Relaxed surfaces of TbAl2C2H (R-3m)

Miller indices refer to the conventional cell with roughly a = 3.4 Å, c = 42.5 Å. A slab's termination, or an adsorbate's site, needn't be the most stable one. Unless it was free, the lattice is the bulk crystal's, which may come from another functional.

A (10-14) slab (16 Al, 16 C, 8 H and 8 Tb atoms), relaxed in r2SCAN:
48
Lattice="3.4655 0 0 0 14.8616 0 0 0 26.7091" pbc="T T F"
H 0 5.875 7.936
Al 0 0.847 8.054
C 1.733 1.965 8.432
C 0 13.87 8.408
Tb 0 3.615 8.795
Tb 1.733 7.207 8.952
Al 0 12.044 9.039
Al 1.733 13.944 9.337
H 1.733 4.98 9.534
C 0 8.656 9.719
C 1.733 11.715 9.868
Al 1.733 9.829 10.362
Al 1.733 1.715 10.594
H 1.733 6.688 11.09
C 0 2.88 11.195
C 1.733 14.71 11.182
Al 1.733 12.634 11.718
Tb 1.733 4.463 11.779
Tb 0 7.957 11.976
Al 0 14.667 12.176
H 0 5.767 12.49
C 1.733 9.541 12.604
C 0 12.569 12.718
Al 0 10.7 13.273
Al 0 2.545 13.436
C 0 0.676 13.991
C 1.733 3.704 14.105
H 0 7.478 14.219
Al 0 13.44 14.533
Tb 0 5.288 14.733
Tb 1.733 8.782 14.93
Al 1.733 0.612 14.992
C 0 10.365 15.514
C 1.733 13.397 15.527
H 1.733 6.557 15.619
Al 1.733 11.531 16.115
Al 1.733 3.417 16.347
C 1.733 1.53 16.841
C 0 4.59 16.99
H 1.733 8.265 17.175
Al 1.733 14.163 17.372
Al 0 1.201 17.67
Tb 1.733 6.038 17.757
Tb 0 9.63 17.914
C 1.733 11.28 18.277
C 0 14.237 18.301
Al 0 12.398 18.655
H 0 7.371 18.773

A (0001) slab (4 Al, 4 C, 2 H and 2 Tb atoms), relaxed in r2SCAN:
12
Lattice="3.4655 0 0 -1.7328 3.0012 0 0 0 28.468" pbc="T T F"
H 0 0 7.622
Tb 0 2.001 8.784
C 1.733 1 10.146
Al 0 0 11.088
C 0 0 13.014
Al 1.733 1 13.336
Al 0 0 15.132
C 1.733 1 15.454
Al 1.733 1 17.38
C 0 0 18.322
Tb 0 2.001 19.684
H 1.733 1 20.846

A (10-11) slab (16 Al, 16 C, 8 H and 8 Tb atoms), relaxed in r2SCAN:
48
Lattice="3.4655 0 0 -1.7328 14.3476 0 0 0 26.5959" pbc="T T F"
H -0.002 6.739 7.585
Tb 0 8.892 7.707
C 0 0.975 8.401
Al 0 2.843 8.424
C 1.733 10.037 8.705
Al 1.733 13.425 8.691
C 1.733 3.851 9.007
Al 1.733 0.888 9.338
C 0 12.963 9.449
Tb 0 5.476 9.504
H 0 7.871 9.598
Al 0 11.051 9.667
H 1.733 6.565 10.653
Tb 1.733 8.831 10.772
Al 1.733 3.233 11.071
C 1.733 1.279 11.295
Al 0 13.516 11.438
C 0 10.287 11.674
C 0 4.228 11.914
Al 0 1.059 12.262
C 1.733 13.228 12.388
Al 1.733 11.29 12.582
Tb 1.733 5.661 12.766
H 1.733 7.945 12.806
H 0 6.821 13.79
Tb 0 9.105 13.83
Al 0 3.476 14.014
C 0 1.538 14.208
Al 1.733 13.707 14.334
C 1.733 10.538 14.682
C 1.733 4.479 14.922
Al 1.733 1.25 15.158
C 0 13.487 15.301
Al 0 11.534 15.525
Tb 0 5.935 15.824
H 0 8.202 15.943
Al 1.733 3.715 16.929
H 1.733 6.895 16.998
C 1.733 1.804 17.147
Tb 1.733 9.29 17.092
Al 0 13.878 17.258
C 0 10.916 17.589
Al 0 1.341 17.905
C 0 4.729 17.891
Al 1.733 11.923 18.172
C 1.733 13.792 18.195
Tb 1.733 5.874 18.889
H 1.735 8.027 19.011

A (11-23) slab (24 Al, 24 C, 12 H and 12 Tb atoms), relaxed in r2SCAN:
72
Lattice="6.0024 0 0 -1.0004 14.4172 0 0 0 25.554" pbc="T T F"
Tb 2.237 9.102 7.681
H 3.531 7.246 7.895
C 4.057 10.175 8.25
C -0.049 13.061 8.446
Al -0.24 11.186 8.511
Al 4.038 13.454 8.62
C 5.036 0.993 8.749
Al 0.949 0.592 8.816
H 1.255 7.231 8.93
Tb 2.73 5.209 9.034
Al 5.217 2.812 9.232
C 0.921 3.836 9.216
Tb 5.136 8.47 9.419
C 1.071 10.005 9.616
Al 3.053 10.868 9.89
C 2.977 12.806 10.11
Al 1.028 13.092 10.172
Al 3.976 0.547 10.418
C 2.02 0.825 10.42
H 4.02 6.693 10.368
Al 1.965 2.775 10.61
C 3.912 3.656 10.644
Tb -0.137 5.121 10.849
H 1.952 5.986 10.882
Tb 2.085 8.271 11.113
H 0.085 7.342 11.157
C 4.066 9.707 11.413
Al 0.025 10.602 11.557
C -0.005 12.551 11.79
Al 4.025 12.898 11.826
Al 0.984 0.293 12.061
C 5.012 0.626 12.121
Al 4.997 2.564 12.403
C 0.919 3.506 12.52
Tb 2.954 4.854 12.581
H 5.028 5.868 12.792
H 2.975 7.091 12.762
Tb 5.049 8.105 12.973
C 1.082 9.454 13.034
Al 3.006 10.395 13.151
C 2.992 12.333 13.433
Al 1.017 12.667 13.493
Al 3.978 0.062 13.728
C 2.005 0.409 13.764
Al 1.975 2.358 13.997
C 3.938 3.252 14.141
Tb -0.084 4.688 14.441
H 1.916 5.618 14.397
H 0.049 6.973 14.672
Tb 2.137 7.838 14.705
C 4.091 9.304 14.91
Al 0.036 10.184 14.944
C -0.019 12.134 15.134
Al 4.027 12.412 15.136
H 3.983 6.267 15.186
C 5.026 0.153 15.444
Al -0.027 14.285 15.382
Al 4.95 2.091 15.664
C 0.929 2.955 15.938
Tb 2.867 4.489 16.135
C 1.079 9.124 16.338
Al 2.786 10.148 16.322
Tb 5.273 7.75 16.52
H 0.746 5.729 16.624
Al 1.052 12.367 16.738
C 2.967 11.967 16.805
Al 2.965 13.923 16.934
Al 2.241 1.773 17.043
C 1.049 14.315 17.108
C 3.946 2.785 17.304
H 4.472 5.714 17.659
Tb -0.236 3.858 17.873

A (10-17) slab (32 Al, 32 C, 16 H and 16 Tb atoms), relaxed in r2SCAN with the first 40 atoms held:
96
Lattice="6.931 0 0 -1.7328 15.9341 0 0 0 26.1634" pbc="T T F"
Al 1.733 15.243 11.304
Al 5.198 15.243 11.304
C 1.733 10.443 11.425
C 5.198 10.443 11.425
Tb 1.733 5.764 11.486
Tb 5.198 5.764 11.486
C 1.733 0.585 11.793
C 5.198 0.585 11.793
C 0 7.435 11.783
C 3.466 7.435 11.783
Tb 0 2.256 12.089
Tb 3.466 2.256 12.089
C 1.733 13.512 12.151
C 5.198 13.512 12.151
Al 1.733 8.711 12.272
Al 5.198 8.711 12.272
H 1.733 3.68 12.506
H 5.198 3.68 12.506
Al 1.733 11.609 13.082
Al 5.198 11.609 13.082
Al 0 13.664 13.19
Al 3.466 13.664 13.19
H 1.733 5.659 13.765
H 5.198 5.659 13.765
Al 1.733 0.628 13.999
Al 5.198 0.628 13.999
C 0 11.762 14.121
C 3.466 11.762 14.121
Tb 0 7.083 14.182
Tb 3.466 7.083 14.182
C 0 1.904 14.489
C 3.466 1.904 14.489
C 1.733 8.754 14.478
C 5.198 8.754 14.478
Tb 1.733 3.575 14.785
Tb 5.198 3.575 14.785
C 0 14.831 14.847
C 3.466 14.831 14.847
Al 0 10.03 14.968
Al 3.466 10.03 14.968
H 1.734 2.979 7.984
H 5.197 3.022 7.978
Al -0.467 10.808 8.016
Al 3.936 10.804 8.014
Al 1.733 8.426 8.422
Tb 0.019 4.456 8.716
Tb 3.447 4.454 8.718
C 0.025 9.122 8.804
C 3.441 9.12 8.803
C 1.733 6.345 9.02
Al -0.006 14.039 9.013
Al 3.472 14.029 9.011
C 5.199 5.998 9.158
C 1.732 15.156 9.18
C 5.199 15.171 9.176
Tb 5.198 0.949 9.287
Tb 1.733 0.985 9.314
C -0.002 12.166 9.432
C 3.468 12.161 9.432
Al -0.206 7.334 9.557
Al 3.671 7.332 9.555
H -0.033 2.394 9.734
H 3.497 2.39 9.738
Al 0.03 10.209 10.463
Al 3.435 10.209 10.461
Al 1.732 12.288 10.497
Al 5.198 12.299 10.522
H 0.038 4.361 10.886
H 3.427 4.359 10.882
H 0.003 5.004 15.366
H 3.46 5.018 15.36
Al -0.023 12.929 15.591
Al 3.5 12.987 15.799
Al 1.723 14.96 15.85
Al 5.199 15.183 15.923
H 0.008 6.982 16.528
H 3.47 6.991 16.525
Al -0.012 1.941 16.677
Al 3.482 2.161 16.706
C 1.634 13.051 16.777
C 5.378 13.162 16.931
Tb 1.737 8.364 16.972
Tb 5.204 8.372 16.969
C 1.747 3.294 17.127
C 5.188 3.274 17.129
C 0.006 10.1 17.108
C 3.486 10.163 17.088
Al 1.737 11.204 17.227
Al 5.23 11.24 17.288
C 3.256 0.408 17.527
Tb 0 4.857 17.541
Tb 3.467 4.923 17.556
Al 0.113 13.68 17.913
C 0.873 15.453 18.099
H 1.73 6.4 18.268
H 5.206 6.4 18.271
